Relaxed structures from a DFT study of the gas-phase ligand exchange NbF5 + Zn(C2H5)2 → Nb(C2H5)F4 + Zn(C2H5)F

They can include metastable forms and fragments. Learned potentials proposed many of the starting structures.

The products' complex (4 C, 5 F, 10 H, 1 Nb and 1 Zn atoms, singlet), relaxed in ωB97X-D3(BJ):
21
pbc="F F F"
Nb 0.458 -0.182 2.284
F 0.891 -1.026 0.528
F 0.03 0.867 3.744
F -0.393 1.155 0.994
F 1.953 0.931 1.57
F 1.352 -1.519 3.193
Zn 1.113 0.918 -0.383
C -1.431 -1.111 2.035
H -2.073 -0.512 2.709
H -1.242 -2.079 2.544
C -2.065 -1.3 0.668
H -3.037 -1.815 0.744
H -2.238 -0.327 0.184
H -1.415 -1.898 0.012
C 1.592 1.462 -2.193
H 2.662 1.238 -2.336
H 1.499 2.56 -2.252
C 0.753 0.793 -3.291
H -0.32 1.027 -3.189
H 1.062 1.124 -4.298
H 0.848 -0.305 -3.269
